Relaxed crystal structures

ZrNb2O7 (Pmmm), relaxed in r2SCAN+rVV10:
{"group": "Pmmm", "cell": {"a": 3.279, "b": 5.099, "c": 7.328}, "sites": [["Zr", "1a", 0, 0, 0], ["Nb", "2t", 0.5, 0.5, 0.2432], ["O", "1h", 0.5, 0.5, 0.5], ["O", "2o", 0.5, 0.2629, 0], ["O", "4u", 0, 0.2566, 0.2485]]}

ZrNb2O7 (C2/c), relaxed in r2SCAN+rVV10:
{"group": "C2/c", "cell": {"a": 17.62, "b": 4.914, "c": 5.655, "beta": 88.97}, "sites": [["Zr", "4d", 0.25, 0.25, 0.5], ["Nb", "8f", 0.0974, 0.2483, 0.1613], ["O", "4e", 0, 0.1037, 0.25], ["O", "8f", 0.0755, 0.5505, 0.4057], ["O", "8f", 0.1432, 0.0584, 0.4963], ["O", "8f", 0.2057, 0.4168, 0.1924]]}

ZrNb2O7 (Cm), relaxed in r2SCAN+rVV10:
{"group": "Cm", "cell": {"a": 20.853, "b": 3.854, "c": 12.122, "beta": 119.5}, "sites": [["Nb", "2a", 0.003, 0, 0.005], ["Nb", "2a", 0.8201, 0, 0.0052], ["Nb", "2a", 0.1862, 0, 0.0063], ["Nb", "2a", 0.1054, 0, 0.3668], ["Nb", "2a", 0.896, 0, 0.6381], ["Zr", "2a", 0.923, 0, 0.3696], ["Zr", "2a", 0.0814, 0, 0.6418], ["Zr", "2a", 0.291, 0, 0.3717], ["Nb", "2a", 0.7115, 0, 0.6351], ["O", "2a", -0.0002, 0.5, 0.0016], ["O", "2a", 0.7904, 0.5, -0.0081], ["O", "2a", 0.2126, 0.5, 0.0045], ["O", "2a", 0.123, 0.5, 0.4186], ["O", "2a", 0.8768, 0.5, 0.5947], ["O", "2a", 0.8977, 0.5, 0.3737], ["O", "2a", 0.1083, 0.5, 0.633], ["O", "2a", 0.3291, 0.5, 0.4168], ["O", "2a", 0.6796, 0.5, 0.5979], ["O", "2a", 0.0442, 0, 0.1955], ["O", "2a", 0.9524, 0, 0.8081], ["O", "2a", 0.8746, 0, 0.1799], ["O", "2a", 0.1272, 0, 0.826], ["O", "2a", 0.2458, 0, 0.1888], ["O", "2a", 0.756, 0, 0.8034], ["O", "2a", 0.9004, 0, -0.0185], ["O", "2a", 0.0996, 0, 0.0194], ["O", "2a", 0.0311, 0, 0.4289], ["O", "2a", 0.9723, 0, 0.5858], ["O", "2a", 0.1993, 0, 0.3826], ["O", "2a", 0.793, 0, 0.6116]]}

ZrNb2O7 (Cm), relaxed in r2SCAN:
{"group": "Cm", "cell": {"a": 20.897, "b": 3.86, "c": 12.151, "beta": 119.5}, "sites": [["Nb", "2a", 0.003, 0, 0.005], ["Nb", "2a", 0.8202, 0, 0.0061], ["Nb", "2a", 0.1859, 0, 0.0055], ["Nb", "2a", 0.1054, 0, 0.3669], ["Nb", "2a", 0.8954, 0, 0.6379], ["Zr", "2a", 0.9227, 0, 0.3701], ["Zr", "2a", 0.081, 0, 0.6415], ["Zr", "2a", 0.2904, 0, 0.3708], ["Nb", "2a", 0.7114, 0, 0.636], ["O", "2a", -0.0005, 0.5, 0.0014], ["O", "2a", 0.7904, 0.5, -0.0073], ["O", "2a", 0.2122, 0.5, 0.0043], ["O", "2a", 0.1226, 0.5, 0.4182], ["O", "2a", 0.8765, 0.5, 0.5946], ["O", "2a", 0.8968, 0.5, 0.3727], ["O", "2a", 0.1081, 0.5, 0.6334], ["O", "2a", 0.3285, 0.5, 0.4163], ["O", "2a", 0.6794, 0.5, 0.5985], ["O", "2a", 0.045, 0, 0.1956], ["O", "2a", 0.9513, 0, 0.8076], ["O", "2a", 0.874, 0, 0.1804], ["O", "2a", 0.1272, 0, 0.8256], ["O", "2a", 0.244, 0, 0.1881], ["O", "2a", 0.7562, 0, 0.8038], ["O", "2a", 0.9006, 0, -0.0167], ["O", "2a", 0.0986, 0, 0.0171], ["O", "2a", 0.0306, 0, 0.4286], ["O", "2a", 0.972, 0, 0.5859], ["O", "2a", 0.1992, 0, 0.3832], ["O", "2a", 0.7927, 0, 0.6123]]}

ZrNb2O7 (Pnna), relaxed in r2SCAN+rVV10:
{"group": "Pnna", "cell": {"a": 5.698, "b": 17.615, "c": 4.883}, "sites": [["Zr", "4d", 0.5305, 0.25, 0.25], ["Nb", "8e", 0.1769, 0.0976, 0.2515], ["O", "4c", 0.25, 0, 0.0958], ["O", "8e", 0.4369, 0.0726, 0.5286], ["O", "8e", 0.4881, 0.1476, 0.0313], ["O", "8e", 0.2303, 0.2008, 0.4521]]}

ZrNb2O7 (P21/c), relaxed in r2SCAN+rVV10:
{"group": "P2_1/c", "cell": {"a": 17.423, "b": 5.001, "c": 5.446, "beta": 85.77}, "sites": [["Zr", "4e", 0.4326, 0.0302, 0.2521], ["Nb", "4e", 0.0777, 0.9913, 0.169], ["Nb", "4e", 0.2738, 0.9885, 0.9217], ["O", "4e", 0.032, 0.8229, 0.8368], ["O", "4e", 0.0992, 0.3061, 0.9283], ["O", "4e", 0.1766, 0.8524, 0.0588], ["O", "4e", 0.2512, 0.3088, 0.1651], ["O", "4e", 0.3267, 0.814, 0.2532], ["O", "4e", 0.3789, 0.1617, 0.9306], ["O", "4e", 0.484, 0.755, 0.4781]]}

ZrNb2O7 (P21/c), relaxed in r2SCAN+rVV10:
{"group": "P2_1/c", "cell": {"a": 34.894, "b": 4.996, "c": 5.456, "beta": 85.71}, "sites": [["Zr", "4e", 0.3926, 0.5326, 0.866], ["Zr", "4e", 0.4598, 0.4637, 0.3527], ["Nb", "4e", 0.0387, 0.9922, 0.1691], ["Nb", "4e", 0.1379, 0.9919, 0.9461], ["Nb", "4e", 0.2153, 0.4916, 0.784], ["Nb", "4e", 0.3132, 0.4878, 0.5355], ["O", "4e", 0.016, 0.8231, 0.8366], ["O", "4e", 0.0495, 0.308, 0.9292], ["O", "4e", 0.0883, 0.8583, 0.0575], ["O", "4e", 0.127, 0.3078, 0.1862], ["O", "4e", 0.1606, 0.8231, 0.2783], ["O", "4e", 0.1925, 0.3225, 0.452], ["O", "4e", 0.2262, 0.806, 0.5428], ["O", "4e", 0.2647, 0.3517, 0.6733], ["O", "4e", 0.3019, 0.8083, 0.7802], ["O", "4e", 0.3397, 0.3134, 0.8664], ["O", "4e", 0.3656, 0.661, 0.5449], ["O", "4e", 0.4189, 0.2596, 0.094], ["O", "4e", 0.4341, 0.7531, 0.1363], ["O", "4e", 0.4918, 0.2982, 0.6393]]}

ZrNb2O7 (Ima2), relaxed in r2SCAN+rVV10:
{"group": "Ima2", "cell": {"a": 17.758, "b": 4.854, "c": 5.713}, "sites": [["Zr", "4a", 0, 0, 0], ["Nb", "8c", 0.1514, 0.0022, 0.3511], ["O", "4b", 0.25, 0.6558, 0.8124], ["O", "8c", 0.0487, 0.2047, 0.2985], ["O", "8c", 0.1012, 0.7265, 0.5484], ["O", "8c", 0.1759, 0.2399, 0.581]]}

ZrNb2O7 (P2/c), relaxed in r2SCAN+rVV10:
{"group": "P2/c", "cell": {"a": 7.032, "b": 5.099, "c": 7.212, "beta": 90.37}, "sites": [["Zr", "2e", 0, 0.0346, 0.25], ["Nb", "4g", 0.239, 0.4442, 0.5497], ["O", "2b", 0.5, 0.5, 0], ["O", "4g", 0.0429, 0.2528, 0.9748], ["O", "4g", 0.2078, 0.3492, 0.2783], ["O", "4g", 0.2647, 0.1415, 0.6771]]}

ZrNb2O7 (P21/c), relaxed in r2SCAN+rVV10:
{"group": "P2_1/c", "cell": {"a": 35.374, "b": 4.89, "c": 5.653, "beta": 89.13}, "sites": [["Zr", "4e", 0.3846, 0.5032, 0.0369], ["Zr", "4e", 0.4614, 0.4985, 0.3463], ["Nb", "4e", 0.0379, 0.9944, 0.1849], ["Nb", "4e", 0.1352, 0.9943, 1.0053], ["Nb", "4e", 0.2111, 0.4941, 0.8749], ["Nb", "4e", 0.3082, 0.4975, 0.6983], ["O", "4e", 0.0154, 0.8187, 0.8458], ["O", "4e", 0.0489, 0.3043, 0.9407], ["O", "4e", 0.0865, 0.8539, 0.0951], ["O", "4e", 0.1242, 0.3043, 0.2496], ["O", "4e", 0.1577, 0.8186, 0.3443], ["O", "4e", 0.1885, 0.3185, 0.5362], ["O", "4e", 0.222, 0.8039, 0.6303], ["O", "4e", 0.2596, 0.3523, 0.7859], ["O", "4e", 0.2973, 0.8, 0.9424], ["O", "4e", 0.3313, 0.3076, 0.0324], ["O", "4e", 0.3622, 0.6677, 0.729], ["O", "4e", 0.4076, 0.3164, 0.3348], ["O", "4e", 0.4384, 0.6835, 0.0477], ["O", "4e", 0.4848, 0.3149, 0.6432]]}

ZrNb2O7 (P212121), relaxed in r2SCAN+rVV10:
{"group": "P2_12_12_1", "cell": {"a": 4.804, "b": 5.243, "c": 16.165}, "sites": [["Zr", "4a", 0.238, 0.0233, 0.2516], ["Nb", "4a", 0.2036, 0.6031, 0.4131], ["Nb", "4a", 0.2433, 0.3875, 0.5978], ["O", "4a", 0.0489, 0.3164, 0.3343], ["O", "4a", 0.0556, 0.3067, 0.1699], ["O", "4a", 0.0481, 0.3451, 0.4839], ["O", "4a", 0.0578, 0.0478, 0.6171], ["O", "4a", 0.0941, 0.0684, 0.8806], ["O", "4a", 0.0984, 0.3469, 0.0233], ["O", "4a", 0.1303, 0.3485, 0.7364]]}
